Relaxed structures from a DFT study of an O vacancy near the interface of amorphous SiO2 on amorphous InGaZnO4 (model 2)

They can include metastable forms and reference structures, such as a clean host or a free molecule. Learned potentials proposed many of the starting structures, and made any amorphous part.

A periodic cell (Ga20In20O149Si35Zn20, charge +1, net moment 1 μB), relaxed in r2SCAN:
244
Lattice="11 0 0 0 11 0 0 0 26.7144" pbc="T T T"
In 8.275 5.741 0.014
In 10.982 9.037 0.072
O 6.814 1.409 0.168
O 3.553 9.038 0.163
Zn 8.696 1.054 0.401
O 7.242 3.896 0.529
O 6.671 6.907 0.741
O 6.858 9.5 0.829
Zn 5.76 0.049 0.907
O 9.767 10.626 0.922
Zn 10.531 3.955 0.973
Ga 2.538 10.507 1.136
Zn 2.648 7.547 1.23
O 9.737 7.917 1.383
O 9.51 2.404 1.585
Zn 2.311 2.575 1.748
O 3.957 6.239 1.693
O 1.431 9.174 1.81
O 4.191 0.027 1.85
O 9.113 5.308 2.008
O 1.618 0.857 2.139
O 1.019 4.098 2.168
In 8.457 9.277 2.313
Zn 10.592 0.798 2.396
Zn 10.696 6.677 2.43
In 7.895 3.408 2.598
In 5.709 6.672 2.608
O 1.509 6.856 2.943
O 3.513 3.323 2.988
In 2.852 5.258 3.208
O 6.605 2.006 3.392
O 7.484 7.625 3.446
Ga 4.588 10.248 3.514
O 8.943 10.908 3.488
O 6.768 5.062 3.618
Ga 1.649 8.606 3.649
O 3.552 8.744 3.709
O 6.404 10.176 3.74
Ga 8.5 5.956 3.814
Zn 4.809 2.395 4.027
In 0.151 3.655 4.024
O 0.158 1.649 4.205
Zn 1.929 0.846 4.286
O 9.148 4.04 4.355
O 4.453 6.256 4.421
O 10.082 6.681 4.415
O 3.878 0.621 4.519
Ga 7.357 0.678 4.471
O 0.93 10.035 4.612
Zn 10.091 0.099 5.13
O 1.606 4.716 5.15
Zn 6.91 8.659 5.131
Ga 5.747 5.144 5.33
Ga 3.722 7.718 5.465
O 1.795 7.8 5.545
O 4.591 3.645 5.609
O 8.656 1.355 5.665
O 5.048 9.016 5.948
O 8.368 9.564 6.043
O 6.65 6.739 6.113
O 6.206 0.959 6.229
O 2.334 1.84 6.239
Ga 2.807 3.642 6.179
In 0.243 6.384 6.174
In 9.023 3.266 6.433
O 7.052 4.232 6.398
In 4.339 0.062 6.534
Ga 1.1 9.506 6.467
O 10.993 10.991 6.914
O 3.978 6.676 7.028
O 9.548 5.327 7.079
Zn 7.894 0.421 7.315
Zn 6.151 2.7 7.271
Ga 7.744 5.815 7.316
O 2.708 9.892 7.258
Ga 0.888 1.507 7.404
O 10.907 3.061 7.381
O 10.877 8.332 7.432
Zn 5.57 7.745 7.497
Ga 9.052 8.855 7.565
O 2.813 4.131 7.933
O 8.04 2.297 8.139
O 1.065 6.103 8.202
O 8.208 7.416 8.339
Ga 2.973 5.982 8.38
O 4.427 0.638 8.585
Zn 0.065 4.479 8.726
O 8.374 10.139 8.762
Zn 3.346 2.507 8.879
O 5.405 3.078 9.002
O 5.421 8.768 9.033
O 1.668 1.446 9.069
O 7.194 5.257 9.051
Ga 0.659 7.832 9.236
In 3.536 9.728 9.182
O 2.573 7.756 9.539
Ga 8.597 2.709 9.827
O 4.186 5.785 9.806
Ga 8.713 6.183 9.811
Ga 5.66 4.662 9.914
O 0.497 9.592 10.015
Zn 9.816 10.579 10.028
O 9.966 1.515 10.132
O 9.492 4.392 10.143
O 10.318 7.087 10.231
In 7.015 8.948 10.312
In 5.285 1.361 10.434
Ga 0.694 1.987 10.51
O 3.682 2.638 10.848
O 1.036 3.82 10.792
O 7.353 2.154 11.109
Ga 3.702 7.087 11.137
O 3.479 10.601 11.059
O 7.87 7.123 11.171
O 6.08 10.632 11.305
O 8.713 9.743 11.514
Ga 2.729 3.917 11.65
O 5.91 4.744 11.741
In 1.555 10.116 11.733
Zn 10.571 4.67 11.913
O 5.304 7.881 11.86
O 0.902 1.105 12.09
O 2.983 5.683 12.226
In 9.649 7.95 12.247
O 2.699 8.266 12.27
In 7.601 0.389 12.465
Zn 6.919 3.394 12.678
O 10.773 6.302 12.838
In 6.684 6.415 12.771
In 4.379 9.651 12.763
Zn 1.461 7.039 13.162
O 0.296 9.069 13.282
O 2.576 3.415 13.417
O 6.154 1.851 13.485
O 8.081 4.743 13.518
O 10.338 3.466 13.593
O 8.99 0.725 13.839
O 8.158 7.586 13.823
O 2.438 10.491 13.789
In 0.943 2.096 13.889
O 5.61 10.485 14.177
In 3.46 5.068 14.259
O 5.274 6.212 14.403
Si 1.132 9.853 14.472
Si 9.173 4.1 14.563
Si 5.6 0.997 14.761
O 0.169 0.07 14.988
O 2.162 6.497 15.061
Si 9.526 10.984 15.138
O 4.146 1.525 15.264
O 8.964 9.497 15.33
O 8.295 3.026 15.409
Si 8.161 8.109 15.354
O 4.018 8.236 15.591
O 1.627 2.464 15.735
O 9.849 5.014 15.742
Si 5.291 7.234 15.698
O 1.425 8.908 15.74
O 6.593 8.146 15.792
O 6.603 1.146 16.039
Si 2.514 7.761 16.033
Si 3.147 2.413 16.155
O 3.856 3.988 16.155
O 9.196 0.792 16.487
Si 7.988 1.859 16.478
O 8.86 7.234 16.499
O 5.074 6.226 16.95
Si 9.391 5.831 17.069
Si 4.637 4.747 17.422
O 2.544 7.503 17.613
O 3.143 1.987 17.702
O 5.909 3.886 17.827
O 8.228 5.068 17.9
O 7.977 2.423 17.988
O 10.558 6.157 18.144
O 0.733 0.806 18.433
Si 7.387 3.827 18.493
O 3.633 4.828 18.66
Si 2.006 1.786 18.826
Si 2.564 7.925 19.174
O 1.376 3.18 19.345
O 9.84 9.799 19.26
O 2.981 9.463 19.424
Si 10.846 0.058 19.578
Si 10.843 6.562 19.692
O 1.109 7.557 19.753
O 2.88 1.08 19.999
O 3.632 7.056 20.001
O 7.33 3.832 20.101
Si 3.793 5.467 20.15
O 9.935 1.13 20.413
O 9.656 7.426 20.399
O 0.117 5.187 20.52
Si 2.552 10.587 20.52
Si 9.269 8.984 20.589
O 0.954 10.49 20.63
Si 1.246 4.04 20.707
O 5.255 5.26 20.733
O 7.68 9.052 20.971
O 2.656 4.768 21.053
Si 6.484 4.434 21.341
Si 9.418 0.541 21.84
O 9.824 9.927 21.847
O 0.941 3.003 21.915
O 7.799 0.514 21.98
O 3.191 10.427 21.969
O 7.397 5.437 22.185
O 5.852 3.255 22.25
Si 7.244 9.986 22.253
O 5.654 9.888 22.36
O 10.101 1.414 23.011
Si 4.379 10.607 23.022
Si 0.473 2.239 23.236
O 4.802 1.124 23.374
O 9.616 4.871 23.438
O 8.88 7.31 23.373
Si 8.272 5.802 23.483
Si 5.273 2.641 23.604
O 7.843 9.63 23.73
O 1.533 1.224 23.969
O 3.942 3.411 24.193
O 0.941 5.877 24.296
Si 8.896 8.579 24.377
O 3.877 9.92 24.391
O 0.334 3.305 24.456
Si 10.748 4.808 24.563
O 6.42 2.787 24.758
O 7.483 5.559 24.846
O 3.184 7.35 24.808
O 10.317 9.115 24.847
Si 2.028 6.367 25.397
O 5.584 8.314 25.432
Si 3.994 8.65 25.373
Si 1.345 1.235 25.599
Si 3.465 3.567 25.726
O 8.178 8.057 25.784
O 2.735 4.978 25.966
O 10.174 4.949 26.09
O 1.593 10.78 26.245
O 2.428 2.36 26.265
Si 6.313 2.904 26.371
Si 6.747 8.232 26.519
O 1.267 7.152 26.588
O 4.746 3.255 26.694

A periodic cell (Ga20In20O149Si35Zn20, charge +2), relaxed in r2SCAN:
244
Lattice="11 0 0 0 11 0 0 0 26.7144" pbc="T T T"
In 10.769 8.876 0.04
O 3.529 9.03 0.033
In 8.407 5.768 0.153
O 6.694 1.428 0.257
Zn 8.56 1.011 0.518
O 7.505 3.807 0.536
O 6.728 6.816 0.841
O 6.638 9.395 0.799
Ga 2.492 10.618 0.76
Zn 5.62 10.996 0.837
O 9.619 10.512 0.863
Zn 10.58 3.826 1.013
Zn 2.618 7.593 1.138
O 1.38 1.03 1.32
O 9.571 7.767 1.349
O 9.525 2.314 1.617
O 1.369 9.32 1.597
O 3.904 6.285 1.692
O 4.036 0.07 1.79
Zn 2.301 2.452 1.966
O 9.149 5.24 2.129
Zn 10.652 0.699 2.229
O 1.027 4.122 2.239
In 8.304 9.231 2.292
Zn 10.632 6.642 2.496
In 5.664 6.628 2.644
In 7.941 3.369 2.66
O 1.463 6.959 2.83
O 3.531 3.335 2.994
In 2.776 5.281 3.165
O 6.61 2.001 3.427
Ga 4.526 10.278 3.429
O 7.435 7.601 3.48
Ga 1.647 8.689 3.508
O 8.918 10.848 3.45
O 6.755 5.031 3.657
O 3.523 8.756 3.654
O 6.351 10.175 3.671
Ga 8.462 5.933 3.882
O 0.325 1.573 3.965
Zn 4.823 2.405 4.064
In 0.144 3.597 4.065
O 9.161 3.986 4.418
O 4.401 6.224 4.415
O 3.888 0.614 4.545
Ga 7.363 0.64 4.465
O 10.039 6.687 4.451
Zn 1.962 0.832 4.617
O 0.948 10.042 4.552
Zn 10.13 0.11 5.02
O 1.584 4.723 5.144
Zn 6.872 8.638 5.133
Ga 5.713 5.121 5.359
Ga 3.666 7.693 5.44
O 1.756 7.794 5.503
O 8.715 1.339 5.622
O 4.561 3.631 5.639
O 5.029 8.956 5.913
O 8.316 9.545 6.048
O 6.613 6.698 6.127
O 6.253 0.922 6.209
Ga 2.784 3.682 6.208
In 0.212 6.377 6.198
O 2.272 1.888 6.278
O 7.029 4.196 6.413
Ga 1.102 9.459 6.434
In 9.005 3.247 6.481
In 4.437 10.957 6.548
O 0.03 10.992 6.815
O 3.929 6.648 7.008
O 9.521 5.314 7.073
O 2.71 9.88 7.225
Zn 7.951 0.385 7.289
Zn 6.153 2.657 7.293
Ga 7.721 5.786 7.329
O 10.889 3.044 7.427
O 10.861 8.329 7.424
Ga 0.852 1.485 7.47
Zn 5.523 7.698 7.502
Ga 9.024 8.821 7.56
O 2.776 4.128 7.971
O 8.034 2.246 8.149
O 1.04 6.095 8.211
O 8.182 7.388 8.342
Ga 2.951 5.99 8.402
O 4.424 0.625 8.566
Zn 0.113 4.446 8.793
O 8.388 10.115 8.758
Zn 3.339 2.488 8.884
O 5.389 3.062 9.006
O 5.405 8.788 8.992
O 1.671 1.405 9.102
O 7.196 5.214 9.061
Ga 0.641 7.825 9.243
In 3.501 9.728 9.182
O 2.559 7.742 9.533
Ga 8.601 2.677 9.839
O 4.199 5.794 9.799
Ga 8.708 6.153 9.817
Ga 5.653 4.645 9.923
O 0.495 9.584 10.016
O 9.979 1.487 10.122
Zn 9.797 10.551 10.055
O 9.491 4.364 10.159
O 10.301 7.078 10.231
In 6.988 8.919 10.307
In 5.285 1.347 10.434
Ga 0.698 1.957 10.548
O 1.036 3.799 10.793
O 3.674 2.615 10.854
O 7.352 2.124 11.112
Ga 3.696 7.07 11.149
O 3.457 10.582 11.063
O 7.856 7.097 11.167
O 6.061 10.611 11.29
O 8.689 9.716 11.518
Ga 2.728 3.892 11.669
O 5.904 4.723 11.748
O 5.299 7.875 11.848
In 1.54 10.094 11.751
Zn 10.561 4.637 11.935
O 0.9 1.086 12.129
O 2.985 5.66 12.233
In 9.635 7.928 12.249
O 2.689 8.242 12.276
In 7.56 0.346 12.49
Zn 6.938 3.38 12.673
O 10.767 6.282 12.835
In 6.674 6.398 12.772
In 4.364 9.634 12.771
Zn 1.45 7.02 13.182
O 0.289 9.045 13.294
O 2.573 3.4 13.437
O 6.152 1.859 13.493
O 8.096 4.72 13.523
O 10.348 3.426 13.603
O 8.133 7.59 13.811
O 2.436 10.458 13.809
O 8.95 0.663 13.866
In 0.962 2.072 13.941
O 5.627 10.492 14.146
In 3.456 5.057 14.276
O 5.264 6.216 14.403
Si 1.124 9.828 14.489
Si 9.19 4.081 14.569
Si 5.609 0.995 14.763
O 0.164 0.057 14.991
O 2.152 6.476 15.094
Si 9.521 10.941 15.159
O 4.158 1.506 15.288
Si 8.117 8.098 15.347
O 9.006 9.436 15.379
O 8.33 3.021 15.452
O 3.985 8.249 15.554
O 9.889 5.024 15.711
Si 5.267 7.263 15.679
O 6.543 8.213 15.744
O 1.665 2.458 15.784
O 1.394 8.884 15.764
O 6.616 1.131 16.037
Si 2.504 7.754 16.05
Si 3.19 2.414 16.191
O 3.909 3.986 16.169
O 9.202 0.758 16.505
Si 8.001 1.832 16.492
O 8.685 7.137 16.491
O 5.051 6.271 16.948
Si 9.434 5.834 17.04
Si 4.691 4.771 17.423
O 2.604 7.532 17.636
O 3.22 2.017 17.751
O 6.026 3.992 17.787
O 7.967 2.369 18.013
O 8.447 4.983 18.003
O 10.635 6.351 17.999
O 0.846 0.788 18.412
Si 7.467 3.811 18.504
O 3.709 4.773 18.687
Si 2.076 1.795 18.86
Si 2.65 7.91 19.207
O 9.863 9.889 19.207
O 1.377 3.149 19.389
O 3.147 9.424 19.515
Si 10.954 0.056 19.551
Si 10.856 6.675 19.576
O 1.165 7.603 19.76
O 3.7 6.992 20.016
O 2.926 1.071 20.053
O 7.338 3.805 20.111
Si 3.787 5.397 20.187
O 0.045 5.259 20.338
O 9.63 7.505 20.27
O 10.166 1.149 20.474
Si 9.264 9.057 20.506
Si 2.625 10.562 20.545
O 1.035 10.389 20.579
Si 1.137 4.119 20.66
O 5.171 5.053 20.898
O 7.674 9.253 20.875
O 2.558 4.803 21.04
Si 6.459 4.236 21.382
O 9.886 9.871 21.817
Si 9.662 0.513 21.88
O 0.631 3.276 21.934
O 8.063 0.66 22.034
O 3.208 10.435 22.051
O 5.917 2.887 22.176
Si 7.336 10.212 22.165
O 5.773 10.606 22.166
O 7.278 5.162 22.39
Si 4.445 10.693 23.009
O 10.381 1.232 23.117
Si 0.532 2.345 23.222
O 8.681 7.22 23.36
O 1.932 1.577 23.464
O 9.57 4.8 23.564
Si 8.198 5.681 23.607
O 7.721 9.6 23.622
Si 5.373 2.722 23.656
O 4.379 1.263 23.829
O 4.344 3.897 24.079
O 0.905 5.793 24.263
Si 8.742 8.527 24.315
O 4.398 9.762 24.28
O 0.311 3.203 24.574
Si 10.745 4.718 24.642
O 2.962 7.551 24.551
Si 2.782 1.371 24.793
O 6.534 2.654 24.776
O 10.193 9.012 24.785
O 7.5 5.49 25.027
Si 1.957 6.491 25.262
Si 4.005 8.559 25.277
O 5.432 7.839 25.512
O 2.483 0.096 25.643
Si 3.785 3.997 25.612
O 2.88 2.648 25.767
O 8.038 8.097 25.75
O 2.912 5.295 25.881
O 10.265 4.928 26.191
Si 6.443 2.967 26.392
O 1.207 7.222 26.491
Si 6.63 8.075 26.539
O 5.004 3.69 26.64

A periodic cell (Ga20In20O149Si35Zn20, charge +2), relaxed in r2SCAN:
244
Lattice="11 0 0 0 11 0 0 0 26.7144" pbc="T T T"
In 8.282 5.735 -0.002
In 10.987 9.007 0.094
O 6.798 1.378 0.247
O 3.544 9.104 0.183
Zn 8.664 1.024 0.455
O 7.301 3.865 0.503
O 6.564 6.903 0.625
O 6.843 9.501 0.806
O 9.756 10.597 0.904
Zn 10.565 3.945 1.042
Zn 5.751 0.051 1.069
Ga 2.464 10.607 1.081
Zn 2.631 7.586 1.25
O 9.733 7.885 1.365
O 9.504 2.397 1.594
O 1.453 1.023 1.707
O 3.927 6.266 1.689
O 1.408 9.249 1.788
O 4.099 0.086 1.891
O 9.088 5.315 2.001
Zn 2.334 2.541 2.097
O 1.026 4.149 2.275
In 8.46 9.271 2.282
Zn 10.588 0.817 2.367
Zn 10.683 6.651 2.441
In 7.888 3.413 2.591
In 5.705 6.665 2.561
O 1.491 6.927 2.936
O 3.607 3.414 3.056
In 2.824 5.321 3.231
O 6.599 2.024 3.411
O 7.465 7.638 3.401
Ga 4.531 10.29 3.548
O 8.931 10.91 3.469
O 6.752 5.078 3.61
Ga 1.627 8.652 3.657
O 3.516 8.779 3.725
O 6.359 10.221 3.701
Ga 8.48 5.962 3.814
O 0.245 1.646 4.127
Zn 4.843 2.425 4.137
In 0.133 3.672 4.109
O 9.127 4.04 4.355
O 4.444 6.291 4.412
O 10.067 6.684 4.405
Ga 7.366 0.69 4.473
O 3.861 0.657 4.596
Zn 1.922 0.872 4.628
O 0.924 10.072 4.63
Zn 10.082 0.088 5.114
Zn 6.91 8.67 5.098
O 1.599 4.761 5.185
Ga 5.731 5.182 5.333
Ga 3.706 7.737 5.47
O 1.775 7.827 5.553
O 8.691 1.381 5.651
O 4.579 3.687 5.683
O 5.062 9.022 5.93
O 8.377 9.574 6.006
O 6.644 6.767 6.096
O 6.235 0.988 6.221
Ga 2.793 3.717 6.243
In 0.214 6.418 6.196
O 2.29 1.922 6.312
O 7.039 4.259 6.39
In 9.003 3.301 6.458
Ga 1.1 9.515 6.5
In 4.429 0.014 6.59
O 0.01 0.027 6.899
O 9.523 5.364 7.04
O 3.969 6.691 7.025
Zn 7.926 0.467 7.323
Zn 6.138 2.742 7.285
Ga 7.733 5.845 7.308
O 2.723 9.906 7.259
O 10.886 3.1 7.417
O 10.858 8.362 7.437
Ga 0.846 1.541 7.478
Zn 5.568 7.753 7.504
Ga 9.025 8.876 7.556
O 2.775 4.173 8.003
O 8.027 2.326 8.144
O 1.049 6.137 8.211
O 8.183 7.44 8.334
Ga 2.966 6.041 8.41
O 4.434 0.652 8.604
O 8.377 10.17 8.745
Zn 0.151 4.477 8.8
Zn 3.347 2.522 8.902
O 5.389 3.101 9.013
O 7.198 5.262 9.041
O 5.418 8.816 9.014
O 1.675 1.449 9.104
Ga 0.645 7.852 9.248
In 3.517 9.748 9.209
O 2.563 7.77 9.541
Ga 8.603 2.728 9.834
O 4.218 5.84 9.803
Ga 8.707 6.193 9.808
Ga 5.664 4.686 9.919
O 0.502 9.612 10.021
Zn 9.807 10.584 10.037
O 9.973 1.524 10.109
O 9.496 4.408 10.144
O 10.299 7.111 10.228
In 6.989 8.95 10.336
In 5.295 1.379 10.457
Ga 0.692 1.983 10.543
O 1.039 3.826 10.781
O 3.681 2.637 10.868
O 7.358 2.162 11.108
O 3.473 10.611 11.082
Ga 3.715 7.093 11.162
O 7.857 7.126 11.168
O 6.078 10.645 11.326
O 8.707 9.747 11.512
Ga 2.728 3.917 11.666
O 5.905 4.749 11.745
In 1.553 10.109 11.757
Zn 10.559 4.679 11.909
O 5.314 7.901 11.873
O 0.894 1.096 12.111
O 2.997 5.679 12.233
In 9.642 7.954 12.249
O 2.706 8.265 12.277
In 7.608 0.397 12.481
Zn 6.921 3.4 12.681
O 10.774 6.311 12.823
In 6.684 6.416 12.78
In 4.381 9.666 12.789
Zn 1.46 7.041 13.171
O 0.308 9.05 13.308
O 2.559 3.415 13.429
O 6.156 1.855 13.489
O 8.102 4.762 13.475
O 10.352 3.475 13.565
O 9.046 0.772 13.798
O 8.149 7.599 13.818
O 2.452 10.476 13.807
In 0.93 2.094 13.904
O 5.626 10.491 14.202
In 3.462 5.055 14.273
O 5.285 6.184 14.428
Si 9.189 4.122 14.528
Si 1.148 9.838 14.497
Si 5.612 1.009 14.777
O 0.179 0.052 14.998
O 2.167 6.497 15.049
Si 9.535 0.014 15.111
O 4.157 1.531 15.283
Si 8.175 8.132 15.345
O 8.882 9.566 15.279
O 8.3 3.052 15.363
O 4.041 8.211 15.624
O 9.878 5.039 15.692
Si 5.304 7.196 15.733
O 1.614 2.429 15.751
O 6.629 8.074 15.85
O 1.453 8.903 15.771
O 6.627 1.175 16.044
Si 2.529 7.738 16.044
Si 3.133 2.391 16.174
O 3.806 3.979 16.188
O 9.011 7.322 16.447
O 9.226 0.833 16.458
Si 8.019 1.896 16.451
Si 9.42 5.873 17.007
O 5.046 6.197 16.984
Si 4.627 4.71 17.442
O 2.539 7.415 17.614
O 3.127 1.947 17.718
O 8.156 5.169 17.733
O 5.919 3.841 17.763
O 8.056 2.5 17.947
O 10.546 6.094 18.149
Si 7.412 3.901 18.388
O 0.724 0.761 18.477
O 3.694 4.741 18.738
Si 2.002 1.742 18.85
Si 2.566 7.835 19.174
O 9.819 9.767 19.289
O 1.382 3.127 19.393
O 2.981 9.383 19.397
Si 10.845 0.007 19.622
Si 10.832 6.505 19.693
O 1.11 7.488 19.761
O 2.888 1.009 20.008
O 7.403 3.995 19.988
O 3.64 6.986 20.022
Si 3.808 5.399 20.221
O 9.642 7.376 20.391
O 9.952 1.072 20.486
O 0.097 5.138 20.534
Si 2.559 10.506 20.484
Si 9.253 8.928 20.601
Si 1.226 3.996 20.747
O 0.968 10.409 20.653
O 5.241 5.188 20.889
O 7.66 8.991 21.012
O 2.636 4.724 21.099
Si 6.608 4.46 21.303
Si 9.432 0.465 21.902
O 9.823 9.848 21.87
O 3.285 10.309 21.909
O 0.888 2.976 21.96
O 7.806 0.439 22.052
O 6.215 3.155 22.18
O 7.524 5.456 22.153
Si 7.285 9.904 22.322
O 5.692 9.803 22.588
Si 4.422 10.68 22.946
O 10.126 1.3 23.095
O 4.819 1.198 23.226
Si 0.516 2.114 23.254
O 9.038 7.192 23.423
Si 5.508 2.654 23.508
O 9.686 4.693 23.479
Si 8.389 5.697 23.486
O 1.652 0.971 23.603
O 7.927 9.523 23.755
O 4.266 3.588 24.01
O 0.979 5.748 24.313
Si 8.973 8.473 24.396
O 0.449 3.108 24.539
O 3.653 10.266 24.47
Si 10.827 4.623 24.605
O 6.566 2.621 24.749
O 7.538 5.479 24.819
O 3.166 7.411 24.811
O 10.384 9.013 24.875
Si 2.374 0.563 24.97
Si 2.079 6.265 25.389
O 5.537 8.539 25.352
Si 3.928 8.725 25.401
Si 3.645 3.466 25.501
O 2.971 1.933 25.623
O 2.799 4.812 25.831
O 8.149 8.006 25.767
O 10.207 4.83 26.108
O 1.619 10.693 26.058
Si 6.381 2.859 26.353
Si 6.704 8.265 26.462
O 4.832 3.287 26.603
O 1.336 7.032 26.603

A periodic cell (Ga20In20O149Si35Zn20), relaxed in r2SCAN:
244
Lattice="11 0 0 0 11 0 0 0 26.7144" pbc="T T T"
O 3.471 9.159 0.032
O 4.759 3.141 0.054
In 8.504 5.658 0.133
O 6.932 1.373 0.202
In 0.007 8.757 0.275
O 7.27 3.88 0.492
Zn 0.284 3.473 0.598
O 6.846 6.871 0.687
Ga 2.395 10.536 0.834
Zn 5.82 0.095 0.928
O 6.676 9.378 0.951
O 9.738 10.332 1.022
Zn 2.747 7.596 1.238
O 9.772 2.304 1.33
O 9.701 7.518 1.259
O 1.512 0.943 1.612
Zn 2.775 2.35 1.646
O 4.112 0.119 1.73
O 4.025 6.266 1.699
O 1.498 9.199 1.807
O 9.026 5.153 2.122
O 0.911 4.445 2.22
Zn 10.619 0.688 2.274
Zn 10.827 6.262 2.343
In 8.441 9.167 2.266
In 8.112 3.216 2.398
In 5.819 6.6 2.558
O 1.565 6.925 2.936
O 3.462 3.277 3.105
In 2.846 5.263 3.169
O 6.698 2.019 3.364
Ga 4.536 10.317 3.387
O 7.523 7.599 3.463
O 8.94 10.81 3.507
Ga 1.685 8.637 3.64
O 6.76 5.039 3.688
O 3.571 8.793 3.733
O 6.337 10.19 3.748
Ga 8.511 5.827 3.829
In 0.176 3.614 3.947
O 0.264 1.584 4.024
Zn 4.923 2.443 4.048
Ga 7.399 0.638 4.417
O 9.173 3.876 4.361
O 4.441 6.246 4.424
O 10.123 6.529 4.386
O 3.898 0.656 4.503
Zn 1.977 0.888 4.479
O 0.974 10.051 4.624
Zn 10.153 0.111 5.061
Zn 6.878 8.648 5.103
O 1.598 4.683 5.166
Ga 5.759 5.156 5.338
Ga 3.736 7.702 5.454
O 1.804 7.806 5.567
O 8.688 1.289 5.657
O 4.623 3.635 5.654
O 5.058 8.98 5.999
In 0.276 6.347 6.134
O 8.296 9.529 6.102
O 6.217 0.972 6.225
Ga 2.824 3.647 6.176
O 6.647 6.725 6.168
O 2.317 1.848 6.278
In 9.009 3.216 6.409
O 7.072 4.223 6.432
In 4.398 0.007 6.513
Ga 1.113 9.486 6.477
O 0.009 10.988 6.894
O 9.565 5.303 7.112
O 3.96 6.673 7.051
Zn 7.898 0.37 7.282
Zn 6.144 2.694 7.276
Ga 7.751 5.787 7.349
O 2.712 9.919 7.271
O 10.87 3.014 7.411
Ga 0.881 1.49 7.457
Zn 5.563 7.721 7.528
O 10.877 8.328 7.454
Ga 9.048 8.824 7.582
O 2.825 4.112 7.942
O 8.039 2.252 8.147
O 1.063 6.097 8.208
Ga 2.967 5.957 8.395
O 8.223 7.388 8.384
O 4.446 0.621 8.588
Zn 10.943 4.527 8.631
O 8.383 10.116 8.794
Zn 3.35 2.5 8.9
O 5.413 3.072 9.022
O 1.671 1.442 9.117
O 7.197 5.241 9.099
O 5.419 8.738 9.079
Ga 0.657 7.817 9.247
In 3.54 9.723 9.187
O 2.57 7.752 9.569
Ga 8.604 2.697 9.822
O 4.167 5.763 9.842
Ga 5.653 4.653 9.944
Ga 8.713 6.177 9.854
O 0.502 9.581 10.046
Zn 9.831 10.575 10.037
O 9.97 1.509 10.175
O 9.505 4.383 10.16
O 10.33 7.074 10.273
In 7.041 8.955 10.316
In 5.303 1.348 10.428
Ga 0.696 2 10.554
O 3.707 2.632 10.879
O 1.059 3.801 10.906
O 7.364 2.158 11.125
O 3.483 10.59 11.075
Ga 3.693 7.085 11.16
O 7.877 7.129 11.214
O 6.096 10.628 11.334
O 8.732 9.747 11.546
Ga 2.763 3.905 11.704
O 5.907 4.748 11.778
In 1.561 10.112 11.762
Zn 10.596 4.68 11.938
O 5.296 7.869 11.901
O 0.903 1.097 12.131
O 2.99 5.684 12.275
In 9.656 7.952 12.281
O 2.698 8.267 12.306
In 7.634 0.403 12.47
Zn 6.921 3.393 12.695
In 6.683 6.423 12.808
In 4.396 9.656 12.774
O 10.774 6.303 12.889
Zn 1.463 7.047 13.204
O 0.298 9.068 13.331
O 6.189 1.84 13.518
O 2.628 3.409 13.478
O 10.343 3.464 13.642
O 8.079 4.739 13.558
O 2.438 10.497 13.826
O 8.975 0.725 13.897
In 0.966 2.107 13.919
O 8.16 7.597 13.871
O 5.595 10.481 14.221
In 3.47 5.091 14.304
O 5.284 6.23 14.46
Si 1.134 9.862 14.513
Si 9.171 4.097 14.603
Si 5.617 0.997 14.791
O 0.166 0.076 15.034
O 2.168 6.512 15.122
Si 9.525 10.995 15.193
O 4.17 1.552 15.287
Si 8.166 8.117 15.403
O 8.969 9.505 15.398
O 8.29 3.036 15.466
O 4.023 8.246 15.668
O 1.644 2.469 15.773
O 9.842 5.015 15.783
Si 5.297 7.247 15.759
O 1.432 8.925 15.79
O 6.601 8.158 15.852
O 6.607 1.144 16.083
Si 2.515 7.776 16.098
Si 3.17 2.43 16.183
O 3.867 4.009 16.206
O 9.197 0.81 16.545
Si 7.98 1.873 16.537
O 8.863 7.235 16.547
O 5.081 6.238 17.012
Si 9.383 5.825 17.112
Si 4.632 4.763 17.487
O 3.177 1.996 17.73
O 2.534 7.527 17.683
O 5.896 3.902 17.916
O 8.216 5.075 17.95
O 7.948 2.44 18.049
O 10.554 6.131 18.187
O 0.77 0.774 18.342
Si 7.375 3.848 18.576
O 3.623 4.843 18.72
Si 2.003 1.774 18.812
O 9.837 9.747 19.115
O 1.346 3.158 19.334
Si 2.523 7.918 19.255
Si 10.796 0.05 19.433
O 2.925 9.452 19.544
Si 10.817 6.538 19.739
O 1.061 7.556 19.808
O 2.836 1.065 20.011
O 9.801 1.16 20.1
O 3.556 7.032 20.102
O 7.33 3.899 20.19
Si 3.771 5.447 20.227
O 9.619 7.436 20.399
Si 9.188 9.002 20.45
O 0.116 5.16 20.56
O 0.829 10.542 20.588
Si 2.433 10.609 20.576
Si 1.218 3.967 20.736
O 7.57 9.023 20.716
O 5.259 5.334 20.788
O 2.647 4.673 21.096
Si 6.495 4.534 21.441
O 7.518 0.559 21.509
Si 9.134 0.684 21.503
O 9.602 10.08 21.659
O 0.873 2.868 21.881
Si 7.031 10.037 21.895
O 5.437 9.928 21.982
O 2.968 10.505 22.078
O 7.436 5.526 22.283
O 5.809 3.414 22.366
O 9.618 1.709 22.647
Si 4.337 10.684 22.899
Si 0.125 2.138 23.122
O 4.837 1.183 23.167
O 8.862 7.532 23.327
O 9.752 5.109 23.45
O 7.572 9.777 23.421
Si 8.377 5.974 23.529
Si 5.218 2.668 23.656
O 0.691 0.745 23.755
Si 8.672 8.878 24.19
O 0.179 3.175 24.349
O 3.857 3.275 24.327
O 1.146 5.685 24.322
O 4.101 10.034 24.348
O 10.112 9.591 24.512
Si 10.843 4.742 24.569
O 3.064 7.592 24.592
O 6.388 2.759 24.785
O 7.703 5.785 24.952
Si 10.92 10.991 25.011
Si 2.197 6.415 25.316
Si 3.996 8.732 25.276
O 5.503 8.176 25.484
O 8.104 8.511 25.673
O 3.278 5.316 25.834
Si 3.482 3.708 25.861
O 1.089 10.303 25.968
O 10.361 4.817 26.125
Si 6.351 2.812 26.412
Si 6.736 8.22 26.509
Zn 9.369 0.997 26.554
O 2.186 3.062 26.59
O 1.389 7.095 26.555
